Relaxed crystal structures

Si4As2S11 (Cm), relaxed in r2SCAN:
{"group": "Cm", "cell": {"a": 21.896, "b": 9.768, "c": 6.389, "beta": 102.16}, "sites": [["Si", "2a", 0, 0, 0], ["Si", "2a", 0.8783, 0, 0.0672], ["Si", "2a", 0.7638, 0, 0.1856], ["Si", "2a", 0.6553, 0, 0.3562], ["As", "4b", 0.1366, 0.1781, 0.2089], ["S", "2a", 0.9656, 0, 0.2897], ["S", "2a", 0.9117, 0, 0.7769], ["S", "2a", 0.7522, 0, 0.5083], ["S", "2a", 0.6666, 0, 0.0288], ["S", "2a", 0.121, 0, 0.4197], ["S", "4b", 0.8175, 0.1658, 0.1058], ["S", "4b", 0.0487, 0.1795, 0.9417], ["S", "4b", 0.105, 0.3288, 0.4369]]}
